Relaxed point defects in Ca2SbBiCs2 (Pmma)

Each is one defect in a periodic cell, named by the atoms that it adds and removes. Nearby atoms may have rearranged, and its site needn't be the most stable one. Unless it was free, the lattice is the bulk crystal's, which may come from another functional.

Bi in place of one Cs atom (Bi9Ca16Cs15Sb8, charge -3, atomic moments summing to 0.6 μB), relaxed in r2SCAN+rVV10:
48
Lattice="7.6982 -7.6972 -8.8109 7.6982 7.6972 -8.8109 7.6982 -7.6972 8.8109" pbc="T T T"
Cs 14.1 0 -14.048
Cs 13.465 -3.829 -12.026
Bi 9.624 -3.836 -10.573
Bi 9.624 3.83 -10.573
Bi 17.322 -4.056 -10.504
Sb 13.133 -0.004 -10.339
Ca 15.515 -1.734 -9.186
Ca 11.588 -5.772 -8.905
Ca 15.381 -5.838 -8.741
Ca 19.263 -5.838 -8.741
Ca 7.774 -1.934 -8.68
Ca 11.474 -1.935 -8.68
Ca 7.775 1.929 -8.679
Ca 11.475 1.929 -8.68
Sb 9.624 -7.699 -7.502
Sb 17.322 -7.7 -7.104
Bi 13.506 -3.835 -7.146
Sb 9.625 -0.003 -7.02
Cs 17.323 -3.75 -5.739
Cs 5.664 -0.002 -5.685
Cs 13.585 -0.001 -5.685
Cs 9.623 -4.412 -5.421
Cs 9.627 4.407 -5.423
Cs 12.847 -7.701 -5.237
Cs 17.323 -7.7 -3.257
Cs 13.482 -11.527 -3.216
Cs 5.767 -3.874 -3.215
Cs 13.482 -3.875 -3.215
Cs 9.624 -0.004 -3.249
Bi 9.625 -7.7 -2.712
Bi 9.626 -3.645 -1.692
Sb 5.807 -0.004 -1.72
Sb 13.44 -0.002 -1.72
Sb 13.816 -7.699 -1.53
Ca 11.432 -9.429 -0.38
Ca 7.818 -5.969 -0.379
Ca 11.432 -5.968 -0.375
Ca 15.359 -13.47 -0.094
Ca 3.889 -1.931 -0.094
Ca 15.359 -1.93 -0.094
Ca 7.683 -1.865 0.07
Ca 11.567 -1.864 0.071
Bi 13.44 -11.533 1.663
Sb 9.624 -7.7 1.725
Bi 5.808 -3.867 1.664
Bi 13.44 -3.868 1.665
Cs 9.624 -3.95 3.072
Cs 9.624 -7.7 5.629

Bi in place of one Ca atom (Bi9Ca15Cs16Sb8, charge -3), relaxed in r2SCAN+rVV10:
48
Lattice="7.6982 -7.6972 -8.8109 7.6982 7.6972 -8.8109 7.6982 -7.6972 8.8109" pbc="T T T"
Cs 13.732 0.222 -14.339
Cs 13.505 -3.832 -11.979
Bi 9.773 -3.68 -10.698
Bi 9.628 3.903 -10.464
Bi 17.381 -3.843 -10.446
Sb 13.513 0.04 -10.415
Ca 11.551 -1.903 -8.868
Ca 11.279 -5.839 -8.808
Ca 15.419 -5.776 -8.793
Ca 19.493 -5.753 -8.766
Ca 15.415 -1.902 -8.8
Ca 7.714 1.926 -8.796
Ca 11.554 1.928 -8.803
Ca 7.777 6.009 -8.731
Sb 17.384 -7.653 -7.177
Bi 13.428 -3.878 -7.173
Sb 9.605 -0.027 -7.236
Sb 9.945 -7.894 -6.793
Cs 13.435 -0.028 -5.892
Cs 9.466 -4.027 -5.699
Cs 17.301 -3.805 -5.574
Cs 13.579 -7.713 -5.504
Cs 5.738 0.115 -5.49
Cs 9.701 3.838 -5.549
Cs 13.455 -3.96 -3.262
Cs 9.494 0.002 -3.33
Cs 17.381 -7.657 -3.245
Cs 13.614 -11.758 -3.147
Cs 9.725 -7.734 -3.071
Cs 5.753 -3.759 -3.029
Sb 13.081 -0.347 -2.26
Bi 9.653 -3.818 -1.711
Sb 13.507 -7.711 -1.581
Sb 5.751 0.032 -1.568
Bi 14.766 -14.153 -0.405
Ca 15.37 -9.814 0.011
Ca 7.733 -5.747 -0.026
Ca 11.584 -5.744 0.017
Ca 7.748 -1.87 0.015
Ca 11.627 -1.835 -0.017
Ca 11.561 -9.563 0.095
Ca 3.9 -1.907 0.091
Sb 9.61 -7.624 1.628
Bi 5.847 -3.858 1.72
Bi 13.527 -3.788 1.717
Bi 13.307 -11.25 2.043
Cs 9.695 -3.77 3.129
Cs 9.38 -7.589 5.559

Bi in place of one Ca atom (Bi9Ca15Cs16Sb8, charge -5), relaxed in r2SCAN+rVV10:
48
Lattice="7.6982 -7.6972 -8.8109 7.6982 7.6972 -8.8109 7.6982 -7.6972 8.8109" pbc="T T T"
Cs 13.753 0.228 -14.293
Cs 13.559 -3.885 -12.043
Bi 9.955 -3.499 -11.082
Bi 17.435 -3.905 -10.418
Sb 13.51 0.033 -10.412
Bi 9.559 3.951 -10.418
Ca 11.525 -1.928 -8.944
Ca 10.912 -5.807 -8.807
Ca 15.398 -5.788 -8.811
Ca 19.888 -5.804 -8.813
Bi 7.704 -5.74 -8.813
Ca 7.701 -2.512 -8.808
Ca 15.398 -1.944 -8.81
Ca 7.703 1.883 -8.811
Ca 11.508 1.901 -8.812
Ca 7.701 6.454 -8.811
Sb 17.425 -7.643 -7.277
Sb 9.58 -0.103 -7.258
Bi 13.363 -3.903 -7.201
Sb 9.981 -8.056 -6.593
Cs 13.363 -0.101 -5.846
Cs 17.238 -3.883 -5.577
Cs 9.61 3.773 -5.579
Cs 13.54 -7.684 -5.523
Cs 9.398 -4.118 -5.543
Cs 5.786 0.099 -5.5
Cs 13.69 -11.799 -3.259
Cs 17.316 -7.601 -3.31
Cs 9.564 0.006 -3.288
Cs 13.487 -3.923 -3.231
Cs 9.737 -7.801 -2.962
Cs 5.682 -3.747 -2.896
Sb 13.116 -0.358 -2.214
Bi 9.596 -3.884 -1.678
Sb 13.521 -7.801 -1.55
Sb 5.673 0.051 -1.534
Ca 11.569 -1.898 -0.123
Ca 7.702 -5.784 0
Ca 11.59 -5.795 0.003
Ca 7.702 -1.866 0
Ca 11.573 -9.624 0.137
Ca 3.831 -1.897 0.128
Sb 9.589 -7.664 1.602
Bi 13.544 -3.745 1.607
Bi 5.807 -3.885 1.678
Bi 13.142 -11.194 2.273
Cs 9.721 -3.744 2.895
Cs 9.345 -7.467 5.485

Bi in place of one Ca atom (Bi9Ca15Cs16Sb8, charge -2, atomic moments summing to 0.5 μB), relaxed in r2SCAN+rVV10:
48
Lattice="7.6982 -7.6972 -8.8109 7.6982 7.6972 -8.8109 7.6982 -7.6972 8.8109" pbc="T T T"
Cs 13.59 0.074 -14.255
Cs 13.534 -3.845 -12.008
Bi 9.832 -3.641 -10.737
Bi 17.374 -3.858 -10.471
Bi 9.609 3.909 -10.476
Sb 13.537 0.06 -10.385
Ca 11.581 -1.88 -8.864
Ca 11.338 -5.777 -8.839
Ca 15.392 -5.782 -8.806
Ca 19.363 -5.814 -8.777
Ca 7.733 -2.09 -8.845
Ca 15.427 -1.904 -8.795
Ca 7.712 1.91 -8.808
Ca 11.552 1.936 -8.802
Ca 7.699 5.956 -8.751
Sb 17.342 -7.679 -7.183
Sb 9.612 -0.023 -7.22
Bi 13.445 -3.866 -7.144
Sb 9.829 -7.814 -6.925
Cs 13.443 -0.021 -5.821
Cs 9.528 -3.981 -5.691
Cs 17.316 -3.804 -5.586
Cs 9.682 3.854 -5.585
Cs 13.525 -7.704 -5.532
Cs 5.759 0.049 -5.537
Cs 17.367 -7.64 -3.26
Cs 9.564 -0.003 -3.313
Cs 13.475 -3.895 -3.231
Cs 13.673 -11.752 -3.112
Cs 9.703 -7.726 -3.145
Cs 5.76 -3.787 -3.094
Sb 13.208 -0.227 -2.093
Bi 9.644 -3.835 -1.716
Sb 13.51 -7.726 -1.607
Sb 5.746 0.032 -1.612
Bi 14.791 -14.043 -0.045
Ca 11.576 -9.592 0.047
Ca 7.742 -5.753 0.021
Ca 11.581 -5.778 0.001
Ca 3.874 -1.889 0.047
Ca 7.713 -1.878 -0.009
Ca 11.583 -1.874 -0.006
Sb 9.642 -7.665 1.654
Bi 5.815 -3.836 1.726
Bi 13.505 -3.816 1.699
Bi 13.39 -11.4 1.912
Cs 9.681 -3.781 3.115
Cs 9.387 -7.498 5.637

Bi in place of one Ca atom (Bi9Ca15Cs16Sb8, charge -4, atomic moments summing to 0.4 μB), loosely relaxed in r2SCAN+rVV10:
48
Lattice="7.6982 -7.6972 -8.8109 7.6982 7.6972 -8.8109 7.6982 -7.6972 8.8109" pbc="T T T"
Cs 13.694 0.171 -14.311
Cs 13.539 -3.916 -12.029
Bi 9.875 -3.625 -11.011
Bi 17.428 -3.908 -10.431
Sb 13.488 -0.004 -10.424
Bi 9.56 3.968 -10.432
Ca 19.811 -5.805 -8.859
Bi 7.768 -5.451 -8.875
Ca 11.512 -1.953 -8.926
Ca 11.03 -5.825 -8.755
Ca 15.403 -5.801 -8.809
Ca 7.691 -2.302 -8.794
Ca 15.397 -1.958 -8.81
Ca 7.7 1.927 -8.809
Ca 11.509 1.903 -8.831
Ca 7.708 6.499 -8.818
Sb 17.427 -7.659 -7.271
Sb 9.587 -0.077 -7.259
Bi 13.37 -3.908 -7.189
Sb 9.941 -8.018 -6.654
Cs 13.372 -0.094 -5.823
Cs 17.251 -3.911 -5.587
Cs 9.597 3.78 -5.591
Cs 13.531 -7.703 -5.518
Cs 9.447 -4.063 -5.548
Cs 5.782 0.047 -5.511
Cs 13.629 -11.74 -3.264
Cs 17.312 -7.653 -3.294
Cs 9.57 -0.011 -3.291
Cs 13.496 -3.913 -3.218
Cs 9.727 -7.793 -2.98
Cs 5.697 -3.766 -2.923
Sb 13.156 -0.318 -2.148
Bi 9.593 -3.898 -1.672
Sb 13.511 -7.776 -1.546
Sb 5.679 0.036 -1.534
Ca 11.564 -1.914 -0.119
Ca 7.699 -5.816 -0.004
Ca 11.587 -5.793 0.022
Ca 7.7 -1.883 0.003
Ca 11.572 -9.642 0.125
Ca 3.838 -1.918 0.129
Sb 9.599 -7.693 1.613
Bi 13.54 -3.727 1.625
Bi 5.809 -3.904 1.675
Bi 13.186 -11.297 2.217
Cs 9.703 -3.768 2.921
Cs 9.403 -7.531 5.497

Cs in place of one Sb atom (Bi8Ca16Cs17Sb7, charge +2), relaxed in r2SCAN+rVV10:
48
Lattice="7.6982 -7.6972 -8.8109 7.6982 7.6972 -8.8109 7.6982 -7.6972 8.8109" pbc="T T T"
Cs 14.324 0.441 -14.455
Cs 11.687 -1.76 -13.318
Cs 13.977 -4.247 -11.997
Bi 9.763 -3.788 -10.679
Sb 13.594 0.024 -10.6
Bi 17.482 -3.864 -10.495
Bi 9.678 3.957 -10.543
Ca 11.642 -5.735 -8.934
Ca 11.663 -1.851 -8.912
Ca 15.48 -1.909 -8.896
Ca 7.839 -1.822 -8.932
Ca 11.63 1.92 -8.946
Ca 15.527 -5.79 -8.768
Ca 19.379 -5.778 -8.753
Ca 7.774 1.986 -8.775
Bi 13.529 -3.843 -7.17
Sb 9.74 0.046 -7.249
Sb 17.418 -7.69 -7.14
Cs 17.438 -3.73 -5.681
Cs 13.597 -7.696 -5.62
Cs 9.766 -3.586 -5.63
Cs 5.899 -0.03 -5.602
Cs 13.545 0.001 -5.612
Cs 9.792 3.693 -5.621
Cs 13.481 -11.479 -3.263
Cs 16.907 -7.161 -3.288
Cs 13.504 -3.783 -3.255
Cs 9.874 -7.687 -3.18
Cs 5.858 -3.755 -3.245
Cs 9.768 0.012 -3.247
Bi 9.73 -3.817 -1.725
Sb 13.563 0.046 -1.671
Sb 13.532 -7.6 -1.637
Sb 5.881 0 -1.62
Ca 15.511 -13.377 -0.259
Ca 7.763 -5.781 -0.12
Ca 3.923 -1.866 -0.068
Ca 15.472 -1.836 -0.089
Ca 11.681 -9.581 -0.014
Ca 11.642 -5.716 0.038
Ca 7.804 -1.906 -0.004
Ca 11.645 -1.866 0
Sb 9.687 -7.7 1.533
Bi 13.694 -11.495 1.624
Bi 5.788 -3.835 1.617
Bi 13.614 -3.738 1.749
Cs 9.322 -4.224 3.091
Cs 9.763 -7.717 5.442

Cs in place of one Sb atom (Bi8Ca16Cs17Sb7, charge +4), relaxed in r2SCAN+rVV10:
48
Lattice="7.6982 -7.6972 -8.8109 7.6982 7.6972 -8.8109 7.6982 -7.6972 8.8109" pbc="T T T"
Cs 14.081 0.432 -14.47
Cs 11.626 -1.881 -13.259
Cs 14.114 -4.228 -12.073
Bi 9.744 -3.817 -10.633
Sb 13.563 0.018 -10.603
Bi 17.499 -3.86 -10.488
Bi 9.684 3.995 -10.518
Ca 11.848 -5.555 -9.117
Ca 15.467 -1.917 -8.905
Ca 7.829 -1.782 -8.898
Ca 11.664 -1.824 -8.874
Ca 11.64 1.9 -8.914
Ca 15.579 -5.779 -8.73
Ca 19.342 -5.767 -8.73
Ca 7.762 1.958 -8.743
Sb 9.744 0.057 -7.227
Sb 17.449 -7.68 -7.072
Bi 13.533 -3.841 -7.141
Cs 17.437 -3.703 -5.659
Cs 13.761 -7.697 -5.563
Cs 9.757 -3.479 -5.601
Cs 5.865 -0.028 -5.593
Cs 13.575 -0.003 -5.588
Cs 9.818 3.603 -5.614
Cs 13.415 -11.376 -3.301
Cs 13.435 -3.861 -3.289
Cs 5.944 -3.8 -3.283
Cs 17.001 -7.13 -3.21
Cs 9.785 0.02 -3.247
Cs 9.843 -7.674 -3.101
Bi 9.727 -3.807 -1.718
Sb 13.554 0.049 -1.659
Sb 13.543 -7.593 -1.635
Sb 5.914 0.01 -1.617
Ca 15.297 -13.204 -0.4
Ca 4.134 -2.032 -0.232
Ca 15.266 -2.016 -0.234
Ca 7.753 -5.778 -0.131
Ca 11.685 -9.571 -0.01
Ca 11.638 -5.714 0.041
Ca 7.858 -1.9 0.038
Ca 11.603 -1.868 0.034
Sb 9.67 -7.703 1.501
Bi 5.8 -3.84 1.645
Bi 13.686 -11.476 1.651
Bi 13.601 -3.748 1.771
Cs 9.278 -4.294 3.114
Cs 9.759 -7.726 5.369

Cs in place of one Sb atom (Bi8Ca16Cs17Sb7, charge -2), loosely relaxed in r2SCAN+rVV10:
48
Lattice="7.6982 -7.6972 -8.8109 7.6982 7.6972 -8.8109 7.6982 -7.6972 8.8109" pbc="T T T"
Cs 12.509 -0.098 -13.913
Cs 13.546 -3.867 -11.991
Bi 9.7 -3.705 -10.751
Bi 9.685 3.735 -10.72
Bi 17.421 -3.862 -10.45
Sb 13.647 0.006 -10.404
Ca 15.36 -5.79 -8.865
Ca 11.606 -1.892 -8.929
Ca 11.603 1.904 -8.922
Ca 19.308 -5.851 -8.807
Ca 11.365 -5.833 -8.801
Ca 15.494 -1.919 -8.767
Ca 7.823 -1.963 -8.742
Ca 7.813 1.974 -8.734
Sb 17.245 -7.701 -7.277
Bi 13.471 -3.836 -7.189
Sb 9.737 0.01 -7.192
Cs 8.245 -7.61 -6.081
Cs 17.299 -3.905 -5.721
Cs 13.51 0.004 -5.682
Cs 13.504 -7.688 -5.576
Cs 9.756 -3.615 -5.527
Cs 5.908 0 -5.539
Cs 9.719 3.664 -5.526
Cs 13.398 -11.387 -3.32
Cs 16.865 -7.682 -3.315
Cs 13.414 -3.996 -3.311
Cs 5.836 -3.851 -3.189
Cs 9.661 0.013 -3.231
Cs 9.841 -7.712 -2.76
Sb 13.412 0 -1.846
Bi 9.715 -3.847 -1.655
Sb 5.721 0.002 -1.663
Sb 13.532 -7.693 -1.422
Ca 15.467 -13.433 -0.457
Ca 15.475 -1.92 -0.395
Ca 7.662 -1.911 -0.062
Ca 7.796 -5.78 0.044
Ca 3.677 -1.854 0.031
Ca 11.596 -1.854 -0.019
Ca 11.686 -9.688 0.172
Ca 11.679 -5.708 0.165
Sb 9.742 -7.698 1.63
Bi 5.776 -3.857 1.625
Bi 13.667 -11.756 1.733
Bi 13.647 -3.632 1.74
Cs 9.59 -3.815 3.079
Cs 9.742 -7.715 5.422

Cs in place of one Sb atom (Bi8Ca16Cs17Sb7, charge +3, atomic moments summing to 0.2 μB), loosely relaxed in r2SCAN+rVV10:
48
Lattice="7.6982 -7.6972 -8.8109 7.6982 7.6972 -8.8109 7.6982 -7.6972 8.8109" pbc="T T T"
Cs 14.14 0.426 -14.479
Cs 11.648 -1.852 -13.292
Cs 14.063 -4.247 -12.036
Bi 9.75 -3.805 -10.653
Sb 13.573 0.022 -10.604
Bi 17.488 -3.858 -10.496
Bi 9.684 3.975 -10.535
Ca 11.741 -5.654 -9.023
Ca 15.469 -1.913 -8.9
Ca 7.831 -1.804 -8.917
Ca 11.661 -1.843 -8.894
Ca 11.632 1.916 -8.93
Ca 19.366 -5.766 -8.758
Ca 7.77 1.977 -8.764
Ca 15.554 -5.784 -8.749
Bi 13.528 -3.845 -7.156
Sb 9.741 0.05 -7.24
Sb 17.446 -7.68 -7.103
Cs 17.44 -3.722 -5.668
Cs 13.698 -7.69 -5.586
Cs 9.76 -3.535 -5.616
Cs 5.879 -0.026 -5.599
Cs 13.551 -0.001 -5.595
Cs 9.809 3.65 -5.621
Cs 13.458 -11.422 -3.27
Cs 5.905 -3.775 -3.263
Cs 13.478 -3.822 -3.267
Cs 16.974 -7.155 -3.236
Cs 9.777 0.015 -3.249
Cs 9.84 -7.676 -3.147
Bi 9.729 -3.809 -1.724
Sb 13.568 0.047 -1.662
Sb 13.536 -7.593 -1.636
Sb 5.905 0.004 -1.621
Ca 15.423 -13.304 -0.305
Ca 7.756 -5.776 -0.129
Ca 4.022 -1.938 -0.147
Ca 15.389 -1.916 -0.146
Ca 11.678 -9.571 -0.015
Ca 11.636 -5.712 0.038
Ca 7.837 -1.9 0.02
Ca 11.629 -1.865 0.012
Sb 9.673 -7.701 1.517
Bi 13.688 -11.48 1.632
Bi 5.792 -3.83 1.629
Bi 13.612 -3.74 1.753
Cs 9.286 -4.264 3.112
Cs 9.753 -7.724 5.404

Cs in place of one Sb atom (Bi8Ca16Cs17Sb7, charge +1, atomic moments summing to 0.2 μB), loosely relaxed in r2SCAN+rVV10:
48
Lattice="7.6982 -7.6972 -8.8109 7.6982 7.6972 -8.8109 7.6982 -7.6972 8.8109" pbc="T T T"
Cs 14.38 0.433 -14.464
Cs 11.702 -1.747 -13.343
Cs 13.972 -4.248 -11.99
Bi 9.759 -3.726 -10.713
Sb 13.591 0.028 -10.6
Bi 9.681 3.95 -10.557
Bi 17.477 -3.872 -10.461
Ca 11.553 -5.777 -8.947
Ca 11.659 -1.85 -8.922
Ca 15.472 -1.912 -8.892
Ca 7.841 -1.819 -8.935
Ca 11.624 1.931 -8.947
Ca 15.509 -5.801 -8.76
Ca 7.785 2.003 -8.773
Ca 7.886 5.937 -8.831
Ca 19.39 -5.79 -8.748
Sb 9.742 0.046 -7.252
Bi 13.51 -3.85 -7.186
Sb 17.414 -7.696 -7.137
Cs 17.438 -3.746 -5.691
Cs 13.56 -7.706 -5.606
Cs 9.771 -3.603 -5.638
Cs 5.907 -0.026 -5.605
Cs 13.536 0.007 -5.613
Cs 9.791 3.668 -5.58
Cs 13.47 -11.466 -3.27
Cs 16.907 -7.175 -3.285
Cs 9.875 -7.699 -3.193
Cs 13.526 -3.773 -3.244
Cs 5.84 -3.744 -3.233
Cs 9.766 0.014 -3.242
Bi 9.734 -3.815 -1.734
Sb 13.554 0.036 -1.668
Sb 13.536 -7.595 -1.629
Sb 5.876 -0.014 -1.607
Ca 15.582 -13.414 -0.294
Ca 7.773 -5.784 -0.133
Ca 11.683 -9.579 -0.01
Ca 11.636 -5.718 0.03
Ca 7.801 -1.911 -0.005
Ca 11.649 -1.864 -0.007
Ca 3.821 -1.802 0.028
Sb 9.684 -7.703 1.52
Bi 13.705 -11.5 1.605
Bi 5.801 -3.845 1.594
Bi 13.605 -3.738 1.727
Cs 9.33 -4.221 3.084
Cs 9.766 -7.739 5.428

Cs in place of one Bi atom (Bi7Ca16Cs17Sb8, charge +2), relaxed in r2SCAN+rVV10:
48
Lattice="7.6982 -7.6972 -8.8109 7.6982 7.6972 -8.8109 7.6982 -7.6972 8.8109" pbc="T T T"
Cs 13.555 0.011 -14.351
Cs 13.566 -3.845 -12.016
Bi 9.694 -3.855 -10.49
Bi 17.41 -3.842 -10.502
Sb 13.64 0.21 -10.479
Bi 9.488 3.843 -10.427
Ca 11.672 -5.888 -8.986
Ca 11.662 -1.824 -8.974
Ca 15.477 -5.82 -8.869
Ca 15.471 -1.878 -8.867
Ca 11.549 1.933 -8.794
Ca 19.305 -5.769 -8.73
Ca 7.669 1.886 -8.729
Ca 7.668 5.804 -8.736
Bi 13.524 -3.854 -7.261
Sb 9.696 -7.672 -7.229
Sb 9.689 -0.041 -7.212
Sb 17.37 -7.627 -7.057
Cs 9.91 -3.877 -6.255
Cs 17.077 -3.842 -5.677
Cs 9.621 3.862 -5.65
Cs 13.419 -7.593 -5.497
Cs 13.433 -0.102 -5.506
Cs 5.843 -0.017 -5.537
Cs 4.84 -3.92 -3.5
Cs 9.742 -7.966 -3.308
Cs 9.767 0.322 -3.32
Cs 13.504 -11.543 -3.151
Cs 17.252 -7.685 -3.219
Cs 13.564 -3.852 -3.173
Cs 8.322 -3.697 -2.998
Sb 5.964 -0.231 -1.67
Sb 13.415 -7.642 -1.598
Sb 13.409 -0.059 -1.6
Ca 15.423 -13.525 -0.07
Ca 15.425 -9.576 -0.064
Ca 3.86 -1.948 0.002
Ca 11.605 -9.62 0.081
Ca 11.528 -5.792 0.142
Ca 11.531 -1.901 0.154
Ca 7.692 -5.837 0.351
Ca 7.686 -1.851 0.397
Bi 13.61 -11.547 1.716
Sb 9.663 -7.758 1.743
Bi 5.727 -3.856 1.819
Bi 13.456 -3.85 1.772
Cs 9.689 -3.857 3.332
Cs 9.56 -7.727 5.587

Cs in place of one Bi atom (Bi7Ca16Cs17Sb8, charge +4), relaxed in r2SCAN+rVV10:
48
Lattice="7.6982 -7.6972 -8.8109 7.6982 7.6972 -8.8109 7.6982 -7.6972 8.8109" pbc="T T T"
Cs 13.651 0.086 -14.343
Cs 13.522 -3.848 -12.061
Bi 17.408 -3.845 -10.579
Bi 9.71 -3.854 -10.491
Sb 13.66 0.21 -10.507
Bi 9.506 3.845 -10.498
Ca 11.663 -5.873 -8.967
Ca 11.658 -1.834 -8.962
Ca 15.475 -5.764 -8.93
Ca 15.47 -1.935 -8.926
Ca 11.52 1.929 -8.87
Ca 19.325 -5.722 -8.818
Ca 7.72 1.883 -8.787
Ca 7.718 5.809 -8.792
Bi 13.519 -3.854 -7.254
Sb 9.698 -7.683 -7.241
Sb 9.694 -0.024 -7.234
Sb 17.395 -7.601 -7.104
Cs 9.809 -3.86 -6.047
Cs 17.108 -3.842 -5.747
Cs 9.646 3.856 -5.687
Cs 13.295 -0.212 -5.457
Cs 5.942 -0.092 -5.529
Cs 13.275 -7.475 -5.444
Cs 4.855 -3.906 -3.59
Cs 9.71 0.34 -3.36
Cs 9.691 -8.012 -3.349
Cs 17.266 -7.71 -3.261
Cs 13.555 -11.544 -3.207
Cs 13.679 -3.848 -3.222
Cs 8.249 -3.747 -2.454
Sb 5.978 -0.226 -1.694
Sb 13.432 -7.647 -1.642
Sb 13.426 -0.054 -1.645
Ca 15.448 -13.519 -0.089
Ca 15.449 -9.579 -0.085
Ca 3.825 -1.94 -0.07
Ca 11.625 -9.669 -0.006
Ca 11.719 -5.998 0.278
Ca 11.719 -1.697 0.285
Ca 7.453 -6.102 0.588
Ca 7.435 -1.571 0.641
Bi 13.609 -11.547 1.661
Sb 9.689 -7.784 1.699
Bi 13.432 -3.85 1.714
Bi 5.74 -3.854 1.761
Cs 9.696 -3.853 3.372
Cs 9.574 -7.698 5.546

Cs in place of one Bi atom (Bi7Ca16Cs17Sb8, charge -2), relaxed in r2SCAN+rVV10:
48
Lattice="7.6982 -7.6972 -8.8109 7.6982 7.6972 -8.8109 7.6982 -7.6972 8.8109" pbc="T T T"
Cs 13.496 0 -14.381
Cs 13.582 -3.848 -12.04
Bi 9.723 -3.857 -10.518
Bi 17.418 -3.845 -10.52
Sb 13.626 0.187 -10.491
Bi 9.521 3.838 -10.42
Ca 11.687 -5.884 -8.984
Ca 11.672 -1.838 -8.961
Ca 15.514 -5.867 -8.89
Ca 7.775 -1.906 -8.85
Ca 15.496 -1.854 -8.885
Ca 7.781 -5.802 -8.848
Ca 11.597 1.954 -8.811
Ca 19.289 -5.793 -8.731
Sb 9.722 -7.717 -7.257
Bi 13.536 -3.863 -7.302
Sb 9.709 0.001 -7.247
Sb 17.392 -7.571 -6.939
Cs 9.819 -3.878 -6.066
Cs 9.633 3.868 -5.661
Cs 17.029 -3.854 -5.587
Cs 5.793 -0.005 -5.576
Cs 13.424 -0.132 -5.453
Cs 13.407 -7.566 -5.445
Cs 4.913 -3.855 -3.582
Cs 9.682 -7.844 -3.362
Cs 9.721 0.206 -3.387
Cs 13.502 -3.847 -3.216
Cs 13.508 -11.545 -3.085
Cs 17.268 -7.669 -3.143
Cs 8.351 -3.736 -2.724
Sb 5.954 -0.206 -1.693
Sb 13.469 -7.721 -1.573
Sb 13.48 0.028 -1.586
Ca 11.364 -5.746 -0.052
Ca 11.358 -1.927 -0.053
Ca 3.912 -1.969 -0.021
Ca 15.347 -1.901 0.04
Ca 11.587 -9.604 0.083
Ca 15.342 -5.805 0.053
Ca 7.771 -5.826 0.345
Ca 7.784 -1.851 0.39
Bi 13.603 -11.551 1.665
Bi 13.397 -3.845 1.704
Sb 9.674 -7.815 1.832
Bi 5.74 -3.852 1.877
Cs 9.708 -3.855 3.296
Cs 9.566 -7.742 5.648

Cs in place of one Bi atom (Bi7Ca16Cs17Sb8, charge +3, atomic moments summing to 0.2 μB), relaxed in r2SCAN+rVV10:
48
Lattice="7.6982 -7.6972 -8.8109 7.6982 7.6972 -8.8109 7.6982 -7.6972 8.8109" pbc="T T T"
Cs 13.567 -0.078 -14.324
Cs 13.52 -3.795 -11.974
Bi 9.662 -3.895 -10.442
Bi 17.414 -3.802 -10.439
Sb 13.471 -0.054 -10.386
Bi 9.569 3.736 -10.444
Ca 11.645 -5.898 -8.92
Ca 15.474 -5.828 -8.86
Ca 7.753 -5.828 -8.759
Ca 7.721 -1.942 -8.763
Ca 15.424 -1.949 -8.773
Ca 7.725 5.752 -8.801
Ca 19.315 -5.761 -8.691
Ca 11.568 -1.975 -8.735
Ca 7.687 1.832 -8.711
Ca 11.502 1.817 -8.69
Sb 9.711 -7.793 -7.215
Sb 17.35 -7.735 -7.147
Bi 13.551 -3.954 -7.128
Sb 9.615 -0.082 -7.041
Cs 10.068 -4.37 -5.764
Cs 17.278 -3.87 -5.608
Cs 9.614 3.903 -5.637
Cs 13.486 -7.732 -5.505
Cs 13.539 -0.107 -5.516
Cs 5.359 0.361 -5.514
Cs 7.845 -2.019 -4.247
Cs 9.654 -7.96 -3.255
Cs 10.123 0.604 -3.28
Cs 13.555 -11.52 -3.168
Cs 17.291 -7.794 -3.222
Cs 5.211 -4.347 -3.196
Cs 13.695 -3.903 -3.199
Sb 5.889 -0.117 -1.709
Sb 13.451 -7.699 -1.593
Sb 13.503 -0.005 -1.589
Ca 3.881 -1.994 -0.068
Ca 11.573 -5.832 0.025
Ca 11.601 -9.608 0.105
Ca 7.592 -5.886 0.106
Ca 11.626 -1.811 0.091
Ca 7.649 -1.867 0.164
Sb 9.607 -7.642 1.633
Bi 5.796 -3.887 1.727
Bi 13.403 -3.839 1.683
Bi 13.546 -11.56 1.828
Cs 9.619 -3.847 3.333
Cs 9.546 -7.746 5.594

Cs in place of one Bi atom (Bi7Ca16Cs17Sb8, charge +1, atomic moments summing to 0.2 μB), relaxed in r2SCAN+rVV10:
48
Lattice="7.6982 -7.6972 -8.8109 7.6982 7.6972 -8.8109 7.6982 -7.6972 8.8109" pbc="T T T"
Cs 13.535 -0.01 -14.371
Cs 13.569 -3.844 -12.018
Bi 9.706 -3.859 -10.488
Bi 17.412 -3.84 -10.504
Sb 13.636 0.217 -10.464
Bi 9.513 3.838 -10.435
Ca 11.674 -5.889 -8.976
Ca 11.659 -1.828 -8.961
Ca 15.487 -5.834 -8.874
Ca 7.74 -1.892 -8.859
Ca 15.479 -1.859 -8.877
Ca 11.55 1.935 -8.783
Ca 7.654 5.797 -8.759
Ca 19.307 -5.777 -8.735
Ca 7.658 1.886 -8.744
Bi 13.535 -3.852 -7.292
Sb 9.689 -7.687 -7.246
Sb 9.682 -0.032 -7.22
Sb 17.387 -7.622 -7.055
Cs 9.889 -3.888 -6.173
Cs 17.092 -3.83 -5.668
Cs 5.815 -0.008 -5.553
Cs 9.595 3.869 -5.649
Cs 13.377 -7.55 -5.474
Cs 13.407 -0.136 -5.49
Cs 4.912 -3.965 -3.491
Cs 9.739 -7.917 -3.324
Cs 9.778 0.296 -3.343
Cs 17.249 -7.695 -3.209
Cs 13.614 -3.852 -3.245
Cs 13.512 -11.541 -3.122
Cs 8.38 -3.661 -2.879
Sb 5.969 -0.237 -1.653
Sb 13.447 -7.677 -1.59
Sb 13.431 -0.029 -1.596
Ca 15.434 -13.517 -0.058
Ca 11.466 -5.739 0.007
Ca 3.865 -1.957 0.003
Ca 11.473 -1.954 0.047
Ca 11.609 -9.607 0.074
Ca 7.705 -5.768 0.381
Ca 7.679 -1.893 0.468
Bi 13.598 -11.549 1.706
Sb 9.674 -7.749 1.733
Bi 13.43 -3.856 1.742
Bi 5.658 -3.861 1.887
Cs 9.712 -3.866 3.326
Cs 9.561 -7.726 5.588
